Relaxed structures: P63mc ZnO(11-20) on I-42d CuGaS2(101)

2 cells of ZnO(11-20) on 2 of CuGaS2(101), with [0001] along [010]; the film is strained by +4.8% and +2.0% in the plane and −3.6% along its normal. The learned potential PET-MAD placed the film on the substrate, for up to three pairs of terminations. DFT then relaxed up to 6 Å on each side of the interface, with the rest of the substrate held and the rest of the film rigid, and the same atoms of each slab alone.

The interface (20 Cu, 20 Ga, 56 O, 40 S and 56 Zn atoms), relaxed in r2SCAN+rVV10:
192
Lattice="5.3055 0 0 0 11.7306 0 0 0 57.6" pbc="T T F"
S 3.659 1.563 6.662
S 1.006 7.428 6.662
Cu 5.232 0.267 7.216
Cu 2.58 6.132 7.216
Cu 5.001 2.854 7.868
Cu 2.348 8.719 7.868
S 4.074 4.95 8.168
S 1.421 10.816 8.168
Ga 2.738 0.956 8.619
Ga 0.085 6.821 8.619
S 1.361 2.685 9.325
S 4.013 8.55 9.325
Ga 2.645 4.486 9.914
Ga 5.298 10.351 9.914
S 3.971 0.38 10.499
S 1.318 6.245 10.499
Cu 0.001 2.138 11.076
Cu 2.654 8.004 11.076
S 3.982 3.899 11.675
S 1.329 9.764 11.675
Cu 0 5.665 12.267
Cu 2.653 11.53 12.267
S 1.326 1.565 12.856
S 3.979 7.43 12.856
Ga 2.653 3.332 13.45
Ga 0 9.197 13.45
S 1.324 5.098 14.041
S 3.977 10.964 14.041
Ga 0 0.999 14.633
Ga 2.653 6.865 14.633
S 3.979 2.767 15.226
S 1.326 8.632 15.226
Cu 0 4.532 15.816
Cu 2.653 10.397 15.816
S 1.329 0.433 16.407
S 3.982 6.298 16.407
Cu 2.653 2.199 16.999
Cu 0 8.065 16.999
S 1.326 3.964 17.588
S 3.979 9.83 17.588
Ga 2.653 5.732 18.182
Ga 0 11.597 18.182
S 3.977 1.633 18.773
S 1.324 7.498 18.773
Ga 0 3.399 19.365
Ga 2.653 9.264 19.365
S 3.979 5.166 19.958
S 1.326 11.032 19.958
Cu 2.653 1.066 20.548
Cu 0 6.931 20.548
S 1.329 2.832 21.139
S 3.982 8.698 21.139
Cu 2.653 4.599 21.73
Cu 0 10.464 21.73
S 3.979 0.499 22.32
S 1.326 6.364 22.32
Ga 0 2.266 22.913
Ga 2.653 8.131 22.913
S 3.977 4.032 23.505
S 1.324 9.898 23.505
Ga 5.289 5.81 24.103
Ga 2.662 11.66 24.069
S 1.351 1.707 24.646
S 3.962 7.568 24.74
Cu 2.647 3.475 25.263
Cu 0.076 9.29 25.362
S 1.367 5.259 25.844
S 3.967 11.057 25.806
Cu 5.294 1.103 26.357
Cu 2.615 7.041 26.552
S 4.064 2.921 26.952
S 1.235 8.707 27.297
Ga 2.49 10.628 27.533
Ga 0.141 4.588 27.624
S 1.388 0.726 28.106
S 3.986 6.296 28.297
Ga 2.928 2.289 28.795
Ga 4.786 8.364 28.937
S 4.079 10.479 29.115
S 1.415 3.904 29.362
O 3.885 2.019 30.431
Zn 3.537 6.067 30.645
Zn 0.582 2.109 30.716
O 4.429 7.955 30.791
Zn 3.277 0.098 30.879
O 1.679 6.256 30.959
O 1.436 0.458 31.091
Zn 0.983 7.887 31.307
Zn 3.359 3.107 32.165
Zn 0.854 5.031 32.228
O 4.147 4.969 32.153
O 1.392 3.156 32.304
Zn 3.58 9.045 32.308
O 4.122 10.918 32.394
Zn 0.784 11.007 32.409
O 1.593 9.179 32.499
O 4.079 2.119 33.753
Zn 3.482 6.007 33.773
O 4.166 7.912 33.83
Zn 3.422 0.239 33.928
Zn 0.789 2.115 33.855
O 1.483 6.073 33.871
O 1.455 0.265 34.007
Zn 0.852 7.935 33.992
O 1.465 3.144 35.426
Zn 3.463 3.117 35.388
Zn 0.814 5.013 35.412
O 4.115 5.009 35.377
Zn 3.487 8.972 35.407
O 4.114 10.853 35.426
O 1.495 9.014 35.469
Zn 0.795 10.875 35.46
O 1.467 0.199 36.972
Zn 3.466 0.183 36.973
Zn 0.813 2.081 36.973
O 4.12 2.065 36.974
Zn 3.466 6.048 36.973
O 1.467 6.064 36.972
Zn 0.813 7.946 36.973
O 4.12 7.93 36.974
O 1.467 3.132 38.53
Zn 3.466 3.116 38.531
Zn 0.813 5.014 38.53
O 4.12 4.998 38.531
O 1.467 8.997 38.53
Zn 3.466 8.981 38.531
Zn 0.813 10.879 38.53
O 4.12 10.863 38.531
O 1.467 0.199 40.087
Zn 3.466 0.183 40.088
Zn 0.813 2.081 40.087
O 4.12 2.065 40.089
Zn 3.466 6.048 40.088
O 1.467 6.064 40.087
Zn 0.813 7.946 40.087
O 4.12 7.93 40.089
O 1.467 3.132 41.645
Zn 3.466 3.116 41.645
Zn 0.813 5.014 41.645
O 4.12 4.998 41.646
O 1.467 8.997 41.645
Zn 3.466 8.981 41.645
Zn 0.813 10.879 41.645
O 4.12 10.863 41.646
O 1.467 0.199 43.202
Zn 3.466 0.183 43.203
Zn 0.813 2.081 43.202
O 4.12 2.065 43.204
Zn 3.466 6.048 43.203
O 1.467 6.064 43.202
Zn 0.813 7.946 43.202
O 4.12 7.93 43.204
O 1.467 3.132 44.76
Zn 3.466 3.116 44.76
Zn 0.813 5.014 44.76
O 4.12 4.998 44.761
O 1.467 8.997 44.76
Zn 3.466 8.981 44.76
Zn 0.813 10.879 44.76
O 4.12 10.863 44.761
O 1.467 0.199 46.317
Zn 3.466 0.183 46.318
Zn 0.813 2.081 46.317
O 4.12 2.065 46.319
Zn 3.466 6.048 46.318
O 1.467 6.064 46.317
Zn 0.813 7.946 46.317
O 4.12 7.93 46.319
Zn 3.453 3.13 47.839
Zn 0.801 5 47.84
Zn 3.453 8.995 47.839
Zn 0.801 10.866 47.84
O 1.456 3.122 47.874
O 4.109 5.01 47.876
O 1.456 8.988 47.874
O 4.109 10.875 47.876
O 1.462 0.183 49.433
O 4.115 2.086 49.435
O 1.462 6.048 49.433
O 4.115 7.952 49.435
Zn 3.455 0.221 49.484
Zn 0.803 2.047 49.485
Zn 3.455 6.087 49.484
Zn 0.803 7.912 49.485
Zn 3.327 3.349 50.7
Zn 0.672 4.788 50.702
Zn 3.327 9.214 50.7
Zn 0.672 10.653 50.702
O 1.493 3.124 50.942
O 4.144 5.014 50.945
O 1.493 8.99 50.942
O 4.144 10.879 50.945

The strained slab of P63mc ZnO(11-20) alone (56 O and 56 Zn atoms), relaxed in r2SCAN+rVV10:
112
Lattice="5.3055 0 0 0 11.7306 0 0 0 33.6" pbc="T T F"
O 1.519 0.193 6.726
O 4.171 2.082 6.725
O 1.52 6.059 6.726
O 4.171 7.948 6.724
Zn 3.353 0.416 6.97
Zn 0.698 1.857 6.968
Zn 3.354 6.282 6.97
Zn 0.699 7.722 6.968
O 1.487 3.119 8.237
Zn 3.481 3.155 8.185
Zn 0.828 4.982 8.182
O 4.14 5.02 8.236
O 1.487 8.984 8.237
Zn 3.481 9.02 8.184
Zn 0.828 10.847 8.182
O 4.14 10.885 8.235
O 1.481 0.194 9.792
Zn 3.478 0.195 9.832
Zn 0.826 2.072 9.831
O 4.133 2.075 9.793
O 1.48 6.058 9.793
Zn 3.478 6.062 9.832
Zn 0.826 7.937 9.831
O 4.134 7.942 9.791
Zn 3.485 3.116 11.345
Zn 0.832 5.015 11.344
Zn 3.486 8.981 11.345
Zn 0.833 10.88 11.344
O 1.488 3.14 11.357
O 4.14 4.994 11.355
O 1.488 9.004 11.356
O 4.141 10.859 11.357
O 1.484 0.2 12.902
Zn 3.483 0.184 12.903
Zn 0.83 2.082 12.903
O 4.137 2.066 12.904
Zn 3.483 6.049 12.903
O 1.484 6.066 12.902
Zn 0.83 7.947 12.903
O 4.137 7.931 12.904
O 1.484 3.133 14.46
Zn 3.483 3.117 14.461
Zn 0.83 5.015 14.46
O 4.137 4.999 14.461
O 1.484 8.998 14.46
Zn 3.483 8.982 14.461
Zn 0.83 10.88 14.46
O 4.137 10.864 14.461
O 1.484 0.2 16.017
Zn 3.483 0.184 16.018
Zn 0.83 2.082 16.018
O 4.137 2.066 16.019
Zn 3.483 6.049 16.018
O 1.484 6.066 16.017
Zn 0.83 7.947 16.018
O 4.137 7.931 16.019
O 1.484 3.133 17.575
Zn 3.483 3.117 17.576
Zn 0.83 5.015 17.575
O 4.137 4.999 17.576
O 1.484 8.998 17.575
Zn 3.483 8.982 17.576
Zn 0.83 10.88 17.575
O 4.137 10.864 17.576
O 1.484 0.2 19.133
Zn 3.483 0.184 19.133
Zn 0.83 2.082 19.133
O 4.137 2.066 19.134
Zn 3.483 6.049 19.133
O 1.484 6.066 19.133
Zn 0.83 7.947 19.133
O 4.137 7.931 19.134
O 1.484 3.133 20.69
Zn 3.483 3.117 20.691
Zn 0.83 5.015 20.69
O 4.137 4.999 20.691
O 1.484 8.998 20.69
Zn 3.483 8.982 20.691
Zn 0.83 10.88 20.69
O 4.137 10.864 20.691
O 1.484 0.2 22.247
Zn 3.483 0.184 22.248
Zn 0.83 2.082 22.247
O 4.137 2.066 22.249
Zn 3.483 6.049 22.248
O 1.484 6.066 22.247
Zn 0.83 7.947 22.247
O 4.137 7.931 22.249
O 1.473 3.123 23.804
Zn 3.47 3.131 23.77
Zn 0.818 5.001 23.77
O 4.126 5.011 23.806
O 1.473 8.989 23.804
Zn 3.47 8.996 23.77
Zn 0.818 10.867 23.77
O 4.126 10.876 23.806
O 1.479 0.184 25.364
Zn 3.473 0.222 25.414
Zn 0.82 2.048 25.415
O 4.132 2.087 25.365
O 1.479 6.049 25.364
Zn 3.473 6.088 25.414
Zn 0.82 7.913 25.415
O 4.132 7.953 25.365
Zn 3.344 3.35 26.63
Zn 0.689 4.789 26.632
Zn 3.344 9.216 26.63
Zn 0.689 10.654 26.632
O 1.51 3.125 26.872
O 4.162 5.015 26.876
O 1.51 8.991 26.872
O 4.162 10.88 26.876

The interface (20 Cu, 20 Ga, 56 O, 40 S and 56 Zn atoms), relaxed in r2SCAN+rVV10:
192
Lattice="5.3055 0 0 0 11.7306 0 0 0 57.6" pbc="T T F"
S 3.98 5.031 6.63
S 1.327 10.896 6.63
S 1.266 2.735 7.617
S 3.919 8.601 7.617
Ga 2.272 0.771 7.756
Ga 4.925 6.636 7.756
Ga 2.645 4.394 8.31
Ga 5.298 10.259 8.31
S 4.054 0.371 9.039
S 1.401 6.236 9.039
Cu 0.099 2.175 9.498
Cu 2.752 8.04 9.498
S 3.967 3.873 10.14
S 1.314 9.738 10.14
Cu 5.272 5.646 10.721
Cu 2.62 11.511 10.721
S 1.327 1.569 11.333
S 3.98 7.435 11.333
Ga 2.653 3.332 11.922
Ga 0 9.197 11.922
S 1.324 5.098 12.514
S 3.977 10.964 12.514
Ga 0 0.999 13.105
Ga 2.653 6.865 13.105
S 3.979 2.767 13.699
S 1.326 8.632 13.699
Cu 0 4.532 14.288
Cu 2.653 10.397 14.288
S 1.329 0.433 14.88
S 3.982 6.298 14.88
Cu 2.653 2.199 15.471
Cu 0 8.065 15.471
S 1.326 3.964 16.06
S 3.979 9.83 16.06
Ga 2.653 5.732 16.654
Ga 0 11.597 16.654
S 3.977 1.633 17.245
S 1.324 7.498 17.245
Ga 0 3.399 17.837
Ga 2.653 9.264 17.837
S 3.979 5.166 18.431
S 1.326 11.032 18.431
Cu 2.653 1.066 19.02
Cu 0 6.931 19.02
S 1.329 2.832 19.611
S 3.982 8.698 19.611
Cu 2.653 4.599 20.203
Cu 0 10.464 20.203
S 3.979 0.499 20.792
S 1.326 6.364 20.792
Ga 0 2.266 21.386
Ga 2.653 8.131 21.386
S 3.977 4.032 21.977
S 1.324 9.898 21.977
Ga 0 5.798 22.569
Ga 2.653 11.664 22.569
S 1.326 1.701 23.163
S 3.979 7.566 23.163
Cu 2.653 3.466 23.752
Cu 0 9.331 23.752
S 1.34 5.236 24.309
S 3.977 11.106 24.365
Cu 2.638 7.007 24.914
Cu 0.098 1.071 25.014
S 4.02 2.848 25.455
S 1.336 8.772 25.517
Ga 5.296 4.637 26.049
Ga 2.647 10.538 26.147
S 3.99 6.419 26.646
S 1.338 0.548 26.89
Ga 2.75 2.365 27.282
Ga 0.045 8.132 27.301
S 1.383 4.129 27.753
S 4.073 9.987 27.882
Cu 2.457 6.079 28.196
Cu 5.235 0.19 28.679
Cu 2.57 9.048 29.109
S 3.835 1.915 29.187
S 1.059 7.48 29.197
Cu 0.442 2.966 29.478
Zn 3.66 3.72 30.825
O 1.699 3.762 30.814
O 4.385 5.475 30.79
O 4.874 11.423 30.796
Zn 0.989 5.585 30.857
O 2.223 9.723 31.006
Zn 1.446 11.447 30.996
Zn 4.144 9.713 31.081
Zn 4.026 0.803 32.265
O 1.878 6.625 32.302
Zn 3.871 6.586 32.266
Zn 1.362 8.513 32.332
O 2.026 0.875 32.391
Zn 1.207 2.706 32.381
O 4.525 2.683 32.355
O 4.666 8.445 32.392
O 1.912 3.744 33.919
Zn 3.906 3.728 33.915
Zn 1.245 5.616 33.902
O 4.56 5.602 33.893
O 1.965 9.59 33.916
Zn 3.958 9.562 33.936
O 4.623 11.446 33.856
Zn 1.32 11.472 33.92
Zn 3.954 0.774 35.427
Zn 3.93 6.641 35.445
O 1.934 6.664 35.442
O 1.954 0.8 35.453
Zn 1.279 2.678 35.462
O 4.59 2.655 35.45
Zn 1.289 8.537 35.46
O 4.601 8.518 35.468
O 1.94 3.733 37.002
Zn 3.939 3.717 37.003
Zn 1.286 5.615 37.002
O 4.594 5.599 37.003
O 1.94 9.598 37.002
Zn 3.939 9.582 37.003
Zn 1.286 11.48 37.002
O 4.594 11.464 37.003
O 1.94 0.8 38.559
Zn 3.939 0.784 38.56
Zn 1.286 2.682 38.559
O 4.594 2.666 38.561
Zn 3.939 6.649 38.56
O 1.94 6.665 38.559
Zn 1.286 8.547 38.559
O 4.594 8.531 38.561
O 1.94 3.733 40.117
Zn 3.939 3.717 40.118
Zn 1.286 5.615 40.117
O 4.594 5.599 40.118
O 1.94 9.598 40.117
Zn 3.939 9.582 40.118
Zn 1.286 11.48 40.117
O 4.594 11.464 40.118
O 1.94 0.8 41.674
Zn 3.939 0.784 41.675
Zn 1.286 2.682 41.675
O 4.594 2.666 41.676
Zn 3.939 6.649 41.675
O 1.94 6.665 41.674
Zn 1.286 8.547 41.675
O 4.594 8.531 41.676
O 1.94 3.733 43.232
Zn 3.939 3.717 43.233
Zn 1.286 5.615 43.232
O 4.594 5.599 43.233
O 1.94 9.598 43.232
Zn 3.939 9.582 43.233
Zn 1.286 11.48 43.232
O 4.594 11.464 43.233
O 1.94 0.8 44.789
Zn 3.939 0.784 44.79
Zn 1.286 2.682 44.789
O 4.594 2.666 44.791
Zn 3.939 6.649 44.79
O 1.94 6.665 44.789
Zn 1.286 8.547 44.789
O 4.594 8.531 44.791
O 1.94 3.733 46.347
Zn 3.939 3.717 46.347
Zn 1.286 5.615 46.347
O 4.594 5.599 46.348
O 1.94 9.598 46.347
Zn 3.939 9.582 46.347
Zn 1.286 11.48 46.347
O 4.594 11.464 46.348
O 1.93 0.791 47.903
Zn 3.927 0.798 47.869
Zn 1.274 2.668 47.87
O 4.582 2.678 47.906
O 1.93 6.656 47.903
Zn 3.927 6.664 47.869
Zn 1.274 8.534 47.87
O 4.582 8.544 47.906
O 1.936 3.717 49.463
Zn 3.929 3.755 49.514
Zn 1.276 5.581 49.514
O 4.588 5.62 49.464
O 1.936 9.582 49.463
Zn 3.929 9.62 49.514
Zn 1.276 11.446 49.514
O 4.588 11.485 49.464
Zn 3.8 1.017 50.729
Zn 1.145 2.456 50.732
Zn 3.8 6.883 50.729
Zn 1.145 8.321 50.732
O 1.966 0.793 50.972
O 4.618 2.682 50.975
O 1.966 6.658 50.972
O 4.618 8.548 50.975
